Relaxed structures from a DFT study of interstitial B inside the layer in free-standing monolayer 2H-MoS2

They can include metastable forms and reference structures, such as a clean host or a free molecule. Learned potentials proposed many of the starting structures, and made any amorphous part.

A slab (BMo36S72, net moment 1 μB), relaxed in rev-vdW-DF2:
109
Lattice="19.0201 0 0 -9.5101 16.4719 0 0 0 19" pbc="T T F"
S 0.035 2.309 7.579
S 7.971 15.696 8.006
S 3.189 1.796 8.122
S 12.662 1.833 8.149
S 15.796 1.85 8.09
S 4.772 4.586 8.142
S -1.631 4.673 8.108
S 1.614 4.664 8.099
S -0.005 7.366 8.149
B 18.39 0.816 8.182
S 6.349 1.821 8.156
S 9.508 1.831 8.166
S 7.932 4.583 8.174
S 11.089 4.588 8.18
S 14.242 4.604 8.156
S 6.351 7.334 8.187
S 9.513 7.332 8.208
S 12.67 7.338 8.205
S -3.188 7.356 8.179
S 3.182 7.353 8.161
S -4.767 10.075 8.219
S -1.594 10.082 8.191
S 1.588 10.082 8.18
S 4.765 10.074 8.193
S 7.939 10.072 8.231
S 11.092 10.073 8.241
S -6.358 12.799 8.247
S -3.18 12.806 8.204
S -0.003 12.81 8.182
S 3.18 12.808 8.185
S 6.371 12.813 8.22
S -4.757 15.53 8.191
S -1.585 15.547 8.173
S 1.58 15.549 8.164
S 4.751 15.535 8.16
S 9.507 12.807 8.28
S -7.945 15.51 8.278
Mo -1.569 2.769 9.58
Mo 1.568 2.773 9.595
Mo 3.176 0 9.749
Mo 6.343 -0.001 9.738
Mo 9.511 0.001 9.734
Mo 12.68 0.004 9.719
Mo 15.861 0.003 9.697
Mo 4.749 2.748 9.7
Mo 7.922 2.746 9.733
Mo 11.094 2.747 9.734
Mo 14.259 2.755 9.701
Mo -3.18 5.507 9.723
Mo -0.002 5.513 9.681
Mo 3.176 5.503 9.704
Mo 6.338 5.49 9.735
Mo -1.585 8.244 9.745
Mo 1.585 8.243 9.734
Mo 1.587 13.727 9.743
Mo 9.507 5.489 9.757
Mo 12.676 5.493 9.752
Mo -4.756 8.237 9.774
Mo 4.755 8.237 9.751
Mo 7.923 8.23 9.778
Mo 11.094 8.231 9.79
Mo -6.335 10.97 9.81
Mo -3.168 10.981 9.777
Mo 0.002 10.984 9.754
Mo 3.171 10.982 9.756
Mo 6.332 10.971 9.784
Mo 9.512 10.967 9.824
Mo -4.75 13.719 9.786
Mo -1.582 13.727 9.755
Mo 4.762 13.722 9.756
Mo 11.106 13.7 9.849
Mo 7.901 13.68 9.864
Mo 9.476 16.307 9.92
S 0.003 1.857 11.181
S 3.121 1.874 11.239
S 15.901 1.859 11.216
S -1.57 4.541 11.229
S 1.574 4.549 11.224
S 6.321 1.839 11.289
S 9.508 1.831 11.301
S 12.695 1.832 11.286
S 4.739 4.565 11.281
S 7.913 4.566 11.31
S 11.095 4.564 11.316
S 14.275 4.561 11.296
S -3.156 7.308 11.319
S 0.004 7.304 11.29
S 3.161 7.306 11.299
S 6.326 7.303 11.324
S 9.503 7.302 11.344
S 12.686 7.304 11.342
S -1.573 10.061 11.329
S 1.585 10.061 11.317
S 4.738 10.051 11.334
S -3.152 12.815 11.342
S 0.007 12.817 11.319
S 3.166 12.818 11.319
S -4.742 15.578 11.322
S -1.579 15.567 11.31
S 1.593 15.566 11.299
S 4.759 15.583 11.283
S 7.906 10.045 11.364
S 11.102 10.043 11.379
S -4.736 10.053 11.358
S -6.305 12.792 11.387
S 6.298 12.777 11.375
S 9.508 12.782 11.414
S -7.829 15.547 11.421
S 7.814 15.513 11.393

A slab (BMo36S72, charge -1), relaxed in rev-vdW-DF2:
109
Lattice="19.0201 0 0 -9.5101 16.4719 0 0 0 19" pbc="T T F"
S 3.177 1.816 7.94
S 6.344 1.826 7.932
S 9.506 1.826 7.933
S 12.673 1.816 7.941
S 1.578 4.585 7.94
S 4.752 4.571 7.936
S 7.925 4.573 7.934
S 11.098 4.571 7.938
S 14.272 4.584 7.941
S -1.585 4.711 7.856
S 3.17 7.322 7.933
S 6.34 7.318 7.934
S 9.509 7.318 7.934
S 12.679 7.322 7.933
S -3.177 7.359 7.93
S 0.007 7.359 7.93
S -4.748 10.067 7.927
S -1.585 10.076 7.927
S 1.579 10.067 7.928
S 4.752 10.061 7.933
S 7.925 10.067 7.937
S 11.098 10.061 7.932
S -6.308 12.782 7.929
S -3.158 12.802 7.926
S -0.011 12.802 7.927
S 3.138 12.783 7.931
S 6.326 12.809 7.941
S 9.523 12.809 7.94
S -7.805 15.485 7.855
S -4.716 15.539 7.929
S -1.585 15.547 7.928
S 1.546 15.539 7.93
S 4.635 15.485 7.857
S -0.001 1.827 7.98
S 15.851 1.826 7.981
S 7.925 15.555 7.98
B 17.435 0.911 9.502
Mo 1.596 2.749 9.499
Mo 4.761 2.737 9.5
Mo 7.925 2.743 9.501
Mo 11.089 2.736 9.501
Mo 14.254 2.749 9.501
Mo -1.585 3.012 9.5
Mo -3.157 5.543 9.501
Mo -0.013 5.543 9.5
Mo 3.168 5.496 9.5
Mo 6.34 5.488 9.5
Mo 9.51 5.488 9.501
Mo 12.682 5.496 9.501
Mo 4.755 8.233 9.501
Mo 7.925 8.233 9.5
Mo 11.095 8.233 9.5
Mo -4.759 8.251 9.5
Mo -1.585 8.262 9.501
Mo 1.589 8.251 9.501
Mo -6.327 10.966 9.5
Mo -3.165 10.981 9.5
Mo -0.005 10.981 9.501
Mo 3.157 10.966 9.501
Mo 6.332 10.976 9.501
Mo 9.518 10.976 9.5
Mo -7.87 13.707 9.499
Mo -4.729 13.709 9.5
Mo -1.585 13.718 9.5
Mo 1.56 13.709 9.501
Mo 4.701 13.707 9.502
Mo 7.925 13.711 9.5
Mo -9.275 16.333 9.5
Mo 6.106 16.334 9.501
Mo -6.298 16.43 9.499
Mo 3.128 16.431 9.501
Mo -3.152 16.464 9.5
Mo -0.018 16.464 9.501
S -0.001 1.827 11.02
S 15.851 1.826 11.02
S 7.925 15.555 11.02
S 3.177 1.815 11.06
S 6.343 1.826 11.068
S 9.506 1.826 11.069
S 12.673 1.816 11.061
S 1.578 4.584 11.061
S 4.752 4.571 11.064
S 7.925 4.573 11.067
S 11.098 4.571 11.064
S 14.272 4.585 11.061
S -1.585 4.711 11.145
S 3.171 7.322 11.068
S 6.341 7.318 11.067
S 9.51 7.318 11.067
S 12.679 7.323 11.069
S -3.177 7.359 11.071
S 0.006 7.358 11.071
S -4.749 10.067 11.073
S -1.585 10.076 11.074
S 1.578 10.067 11.074
S 4.752 10.061 11.069
S 7.925 10.067 11.064
S 11.098 10.061 11.068
S -6.308 12.783 11.07
S -3.159 12.802 11.074
S -0.011 12.802 11.075
S 3.138 12.783 11.072
S 6.327 12.809 11.061
S 9.524 12.809 11.06
S -7.804 15.484 11.144
S -4.716 15.539 11.07
S -1.585 15.547 11.073
S 1.546 15.54 11.072
S 4.635 15.485 11.145
